Relaxed structures from a DFT study of the gas-phase silylation Mo((CH3)3CN)2(N(CH3)2)2 + SiH4 → Mo((CH3)3CN)2(N(CH3)2)(SiH3) + HN(CH3)2

They can include metastable forms and fragments. Learned potentials proposed many of the starting structures.

The products' complex (12 C, 34 H, 1 Mo, 4 N and 1 Si atoms, singlet), relaxed in ωB97X-D3(BJ):
52
pbc="F F F"
Mo 0.088 -0.347 -0.46
C 1.567 1.776 2.007
H 2.13 0.9 2.363
H 1.892 2.66 2.579
H 0.5 1.597 2.201
C 1.8 1.986 0.505
C 1.001 3.191 -0.005
H 1.15 3.316 -1.089
H -0.072 3.037 0.175
H 1.319 4.116 0.502
C 3.297 2.176 0.219
H 3.868 1.299 0.561
H 3.684 3.068 0.737
H 3.467 2.3 -0.862
N 1.362 0.797 -0.207
C -2.271 -0.121 2.72
H -3.142 0.151 3.337
H -2.193 -1.218 2.685
H -1.363 0.272 3.203
C -2.416 0.452 1.302
C -2.528 1.983 1.358
H -1.662 2.416 1.88
H -3.442 2.284 1.893
H -2.565 2.402 0.341
C -3.65 -0.145 0.61
H -3.749 0.251 -0.412
H -4.568 0.099 1.169
H -3.558 -1.241 0.547
N -1.24 0.07 0.561
C 0.443 -2.253 -3.1
H -0.579 -1.926 -3.342
H 0.948 -2.566 -4.031
H 0.389 -3.112 -2.418
N 1.166 -1.171 -2.423
C 2.552 -1.555 -2.12
H 2.526 -2.362 -1.374
H 3.075 -0.693 -1.688
H 3.081 -1.905 -3.024
C -0.704 -3.037 0.135
H -0.485 -4.114 -0.006
H -1.381 -2.74 -0.687
H -1.277 -2.925 1.08
N 0.505 -2.24 0.12
C 1.325 -2.472 1.291
H 0.805 -2.205 2.236
H 2.246 -1.873 1.236
H 1.618 -3.538 1.367
Si -1.283 0.716 -2.319
H -1.879 2.047 -2.005
H -2.439 -0.158 -2.707
H -0.539 0.915 -3.611
H 1.178 -0.359 -3.032
